Relaxed structures from a DFT study of the aqueous equilibrium [Hf(OH)4(H2O)2] + HNO2 ⇌ [Hf(NO2)(OH)3(H2O)3]; ligand, in any protonation state: nitrite

They can include metastable forms and fragments. Learned potentials proposed many of the starting structures.

A dissolved species (7 H, 1 Hf, 1 N and 7 O atoms, singlet), relaxed in B3LYP-D4 in a continuum of water:
16
pbc="F F F"
Hf -0.849 0.101 -0.046
O 0.694 -0.769 -1.481
N 1.829 -1.345 -1.493
O 2.288 -1.669 -0.395
O 0.953 1.508 0.4
O -1.84 0.888 1.495
O -1.308 1.419 -1.477
O 0.376 -1.151 1.412
O -2.078 -1.418 -0.438
H 0.625 -0.752 2.261
H -2.378 -1.755 -1.293
H -0.92 1.49 -2.359
H -1.577 1.619 2.071
H 1.18 2.151 -0.292
H 1.793 1.108 0.682
H 1.213 -1.427 0.952

A dissolved species (9 H, 1 Hf, 1 N and 8 O atoms, singlet), relaxed in B3LYP-D4 in a continuum of water:
19
pbc="F F F"
Hf -0.025 0.459 -0.044
O -1.701 -2.093 1.543
N -0.84 -1.93 0.661
O -0.387 -2.943 0.098
O 1.367 -0.003 1.384
O 1.426 1.358 -1.556
O -1.653 0.519 1.534
O -1.459 0.081 -1.416
O 1.151 -1.209 -1.146
O -0.264 2.433 0.306
H 1.417 0.556 2.172
H 1.694 0.813 -2.314
H 1.257 2.25 -1.901
H -1.893 -0.397 1.833
H -1.45 1.043 2.326
H -1.859 -0.715 -1.787
H 2.09 -1.267 -0.902
H 0.747 -2.076 -0.876
H 0.382 3.119 0.088

A dissolved species (5 H, 1 Hf, 1 N and 6 O atoms, singlet), relaxed in B3LYP-D4 in a continuum of water:
13
pbc="F F F"
Hf -0.335 -0.332 0.323
O -0.072 1.94 0.888
N 1.095 1.894 1.364
O 1.578 0.74 1.31
O -2.13 -0.154 -0.499
O 0.56 -1.996 -0.284
O -0.875 -0.827 2.161
O 0.694 0.627 -1.49
H -0.363 -1.118 2.928
H 0.918 -2.186 -1.162
H 0.895 0.061 -2.253
H -2.344 -0.124 -1.442
H 0.379 1.475 -1.844

A dissolved species (11 H, 1 Hf, 1 N and 9 O atoms, singlet), relaxed in B3LYP-D4 in a continuum of water:
22
pbc="F F F"
Hf 0.289 -0.02 -0.431
O -2.448 -2.101 0.602
N -2.202 -0.893 0.437
O -3.134 -0.086 0.621
O -0.601 -0.984 -1.992
O 1.361 1.914 0.617
O 2.197 -0.737 -0.391
O 0.122 -0.112 1.91
O 0.18 -2.255 0.308
O 0.879 1.345 -1.864
O -1.289 1.622 -0.093
H -0.679 -0.498 -2.823
H 2.144 1.7 1.15
H 0.622 -2.868 -0.3
H 1.057 1.012 -2.753
H -2.147 1.261 0.259
H 2.882 -0.144 -0.728
H 0.464 0.603 2.47
H 0.393 -0.947 2.325
H -1.035 2.376 0.462
H -0.76 -2.557 0.387
H 1.702 2.371 -0.172

A dissolved species with 12 outer waters (31 H, 1 Hf, 1 N and 19 O atoms, singlet), relaxed in B3LYP-D4 in a continuum of water:
52
pbc="F F F"
Hf -2.02 0.969 0.246
O -0.857 -0.648 -0.942
N -0.834 -1.928 -0.978
O -1.394 -2.501 -0.047
O 0.116 1.494 0.805
O -2.773 2.249 1.591
O -1.706 2.187 -1.368
O -1.773 -0.527 1.888
O -3.698 0.166 -0.438
H -1.275 -0.368 2.754
H -3.822 -0.308 -1.29
H -0.87 2.669 -1.48
H -2.237 2.619 2.312
H 0.596 2.023 0.11
H 0.764 0.772 1.096
H -1.56 -1.415 1.537
O 1.951 -1.143 4.179
H 2.268 -2.019 3.837
H 2.643 -0.822 4.777
O -2.266 1.156 -3.759
H -2.785 1.813 -4.248
H -2.07 1.575 -2.869
O 3.012 -1.84 -1.978
H 3.911 -1.486 -1.897
H 2.442 -1.056 -2.189
O 1.236 2.715 -1.294
H 1.395 1.869 -1.789
H 2.097 3.154 -1.222
O 1.301 0.252 -2.443
H 0.516 -0.052 -1.932
H 0.968 0.335 -3.372
O 2.837 -3.409 2.965
H 2.4 -4.243 3.196
H 2.603 -3.248 2.022
O -0.573 0.027 4.138
H 0.313 -0.397 4.193
H -0.4 0.985 3.981
O -0.318 2.656 3.312
H -0.039 2.4 2.404
H 0.356 3.276 3.629
O 2.035 -2.752 0.382
H 2.429 -2.48 -0.489
H 1.189 -3.172 0.166
O 0.134 0.501 -4.909
H -0.751 0.778 -4.561
H 0.455 1.261 -5.417
O 1.901 -0.237 1.53
H 1.871 -1.127 1.106
H 1.927 -0.425 2.494
O -3.765 -1.02 -2.966
H -3.263 -0.258 -3.346
H -4.616 -1.018 -3.428

A dissolved species with 12 outer waters (31 H, 1 Hf, 1 N and 19 O atoms, singlet), relaxed in B3LYP-D4 in a continuum of water:
52
pbc="F F F"
Hf 0.037 -0.232 0.806
O 1.436 -1.508 -0.519
N 2.683 -1.567 -0.812
O 3.401 -0.721 -0.286
O 1.603 1.314 0.216
O -0.867 1.014 2.118
O -0.982 0.405 -0.824
O 1.538 -0.717 2.352
O -0.946 -1.961 1.089
H 2.094 -1.55 2.335
H -1.565 -2.3 0.404
H -0.618 0.28 -1.728
H -1.463 0.704 2.815
H 1.491 1.664 -0.72
H 2.463 0.841 0.202
H 2.065 0.021 2.778
O 0.559 -4.207 1.401
H 0.12 -4.767 2.059
H -0.013 -3.397 1.325
O 0.663 3.027 2.986
H 0.293 3.403 3.8
H 0.043 2.289 2.723
O 0.153 4.631 0.789
H 0.345 4.109 1.605
H -0.378 5.383 1.093
O -0.143 -2.671 -2.517
H -1.02 -2.775 -2.087
H 0.445 -2.401 -1.78
O 1.255 2.198 -2.289
H 0.914 1.409 -2.762
H 0.436 2.701 -2.066
O 2.841 -3.02 2.252
H 3.083 -3.353 3.129
H 2.05 -3.556 1.977
O -3.431 -0.258 -1.632
H -4.147 0.185 -1.153
H -2.579 0.064 -1.222
O -2.55 -2.783 -1.062
H -3.048 -1.959 -1.281
H -3.198 -3.502 -1.061
O 2.816 1.365 3.385
H 3.014 1.292 4.331
H 2.096 2.041 3.319
O -0.071 -0.039 -3.458
H -0.963 0.156 -3.83
H -0.085 -1.003 -3.246
O -1.127 3.175 -1.209
H -1.169 2.229 -0.939
H -0.724 3.653 -0.448
O -2.691 0.524 -4.187
H -3.08 0.244 -3.325
H -3.079 -0.072 -4.845

A dissolved species with 12 outer waters (33 H, 1 Hf, 1 N and 20 O atoms, singlet), relaxed in B3LYP-D4 in a continuum of water:
55
pbc="F F F"
Hf -0.182 0.186 0.661
O 1.091 -0.646 2.472
N 0.955 -0.996 3.69
O -0.173 -0.879 4.174
O -1.717 0.289 2.329
O 0.454 1.933 1.561
O 1.346 -0.743 -0.388
O -0.75 -2.034 0.914
O -1.881 0.199 -0.472
O 0.325 1.653 -1.045
H -2.583 -0.141 2.101
H -1.343 -0.156 3.129
H 0.468 1.946 2.528
H 1.538 -1.67 -0.158
H -1.255 -2.336 0.114
H 0.045 -2.614 0.964
H -2.194 1.078 -0.788
H 0.45 1.18 -1.897
H 1.158 2.149 -0.875
O 0.875 -0.334 -2.963
H 1.693 -0.216 -3.469
H 1.158 -0.6 -2.042
O -0.977 4.096 0.57
H -0.501 3.329 0.973
H -0.288 4.524 0.015
O -3.955 -0.616 1.153
H -3.348 -0.341 0.424
H -4.063 -1.584 1.016
O 3.636 -1.617 1.843
H 2.804 -1.175 2.121
H 3.945 -1.051 1.109
O -4.11 -3.327 0.391
H -3.66 -3.936 0.996
H -3.442 -3.119 -0.301
O 2.549 2.883 0.123
H 3.122 2.098 -0.035
H 1.912 2.591 0.823
O 1.693 -3.355 0.845
H 2.511 -2.924 1.187
H 1.982 -4.099 0.295
O -2.22 -2.336 -1.353
H -1.672 -2.511 -2.156
H -2.207 -1.353 -1.236
O 3.775 0.393 -0.266
H 2.872 -0.014 -0.39
H 4.239 0.256 -1.106
O -2.772 2.785 -1.061
H -2.126 3.298 -0.51
H -2.6 3.066 -1.971
O 1.218 5.106 -0.916
H 1.086 5.019 -1.872
H 1.797 4.35 -0.672
O -0.619 -2.571 -3.581
H -0.039 -1.784 -3.43
H -0.018 -3.331 -3.568

A dissolved species with 12 outer waters (33 H, 1 Hf, 1 N and 20 O atoms, singlet), relaxed in B3LYP-D4 in a continuum of water:
55
pbc="F F F"
Hf 0.736 0.5 -0.253
O 2.323 -0.325 1.245
N 2.741 -0.054 2.427
O 2.173 0.865 3.007
O -0.485 0.087 1.58
O 1.128 2.259 0.746
O 2.29 0.107 -1.553
O 0.551 -1.779 -0.3
O -1.105 0.371 -1.147
O 0.674 2.237 -1.876
H -1.479 0.19 1.616
H -0.24 -0.608 2.239
H 1.337 2.097 1.682
H 2.929 -0.593 -1.31
H 1.057 -2.32 0.362
H -0.372 -2.134 -0.233
H -1.113 0.579 -2.101
H 1.579 2.564 -2.104
H 0.167 2.995 -1.514
O -2.657 -2.377 2.728
H -2.939 -1.45 2.623
H -2.445 -2.66 1.808
O -0.731 1.011 -4.01
H -0.055 0.298 -4.098
H -0.254 1.683 -3.486
O -3.083 3.114 1.299
H -2.261 3.41 0.834
H -3.118 3.648 2.107
O -3.401 -0.778 -0.714
H -4.007 -0.647 -1.457
H -2.541 -0.303 -0.949
O 1.329 -0.856 -3.926
H 2.014 -0.693 -4.591
H 1.707 -0.506 -3.076
O -3.123 0.399 1.746
H -3.161 1.381 1.635
H -3.429 0.031 0.886
O 3.985 -1.876 -0.354
H 3.491 -1.442 0.377
H 4.896 -1.56 -0.262
O -1.934 -2.88 0.078
H -2.586 -2.251 -0.325
H -2.082 -3.735 -0.354
O -0.787 3.884 -0.047
H -0.052 3.373 0.403
H -0.569 4.821 0.068
O -0.063 -1.937 3.342
H -1.024 -2.181 3.271
H 0.105 -1.741 4.275
O 3.327 2.421 -2.42
H 3.513 2.379 -3.37
H 3.122 1.485 -2.15
O 1.603 -3.33 1.664
H 1.03 -2.93 2.361
H 1.288 -4.241 1.568
